Relaxed structures from a DFT study of the gas-phase reaction Si(CH3)3(OCH3) + HOSiH2OSiH2OH → Si(CH3)3(OSiH2OSiH2OH) + CH3OH; second reactant: a molecular model of a pair of neighbouring silanols, surface modeled: silica

They can include metastable forms and fragments. Learned potentials proposed many of the starting structures.

The products' complex (4 C, 18 H, 4 O and 3 Si atoms, singlet), relaxed in ωB97X-D3(BJ):
29
pbc="F F F"
C 1.274 -2.551 1.922
H 2.236 -2.886 1.499
H 1.222 -2.87 2.972
H 0.453 -3.041 1.367
O 1.16 -1.132 1.898
Si 0.436 1.384 -0.876
C 1.308 1.906 -2.438
H 0.826 1.464 -3.324
H 2.362 1.587 -2.428
H 1.285 3.002 -2.552
C 1.277 2.062 0.636
H 1.292 3.164 0.602
H 2.319 1.713 0.71
H 0.746 1.759 1.551
C -1.362 1.869 -0.925
H -1.457 2.957 -1.067
H -1.859 1.604 0.02
H -1.897 1.379 -1.754
O -1.456 -0.255 1.936
H -0.535 -0.528 2.127
Si -2.373 -1.311 1.097
H -2.582 -2.577 1.844
H -3.659 -0.634 0.819
O -1.677 -1.739 -0.328
Si -0.45 -1.459 -1.354
H -1.001 -1.045 -2.667
H 0.355 -2.696 -1.48
O 0.545 -0.29 -0.78
H 1.208 -0.835 0.973

The reactants' complex (4 C, 18 H, 4 O and 3 Si atoms, singlet), relaxed in ωB97X-D3(BJ):
29
pbc="F F F"
C -1.884 1.448 -0.476
H -2.685 0.793 -0.848
H -1.594 2.146 -1.28
H -2.267 2.025 0.381
O -0.782 0.632 -0.087
Si 0.66 1.309 0.483
C 1.63 -0.143 1.11
H 1.127 -0.626 1.963
H 2.627 0.182 1.448
H 1.769 -0.895 0.319
C 1.51 2.161 -0.936
H 2.477 2.577 -0.608
H 0.91 2.994 -1.335
H 1.703 1.449 -1.754
C 0.253 2.519 1.842
H -0.339 2.041 2.639
H -0.308 3.39 1.469
H 1.184 2.897 2.296
O -1.758 -1.825 0.839
H -1.375 -0.949 0.657
Si -0.78 -3.138 0.824
H -1.675 -4.313 0.924
H 0.193 -3.122 1.944
O 0.102 -3.21 -0.556
Si -0.091 -2.637 -2.08
H -1.486 -2.919 -2.511
H 0.889 -3.304 -2.963
O 0.232 -1.032 -2.165
H -0.239 -0.453 -1.541
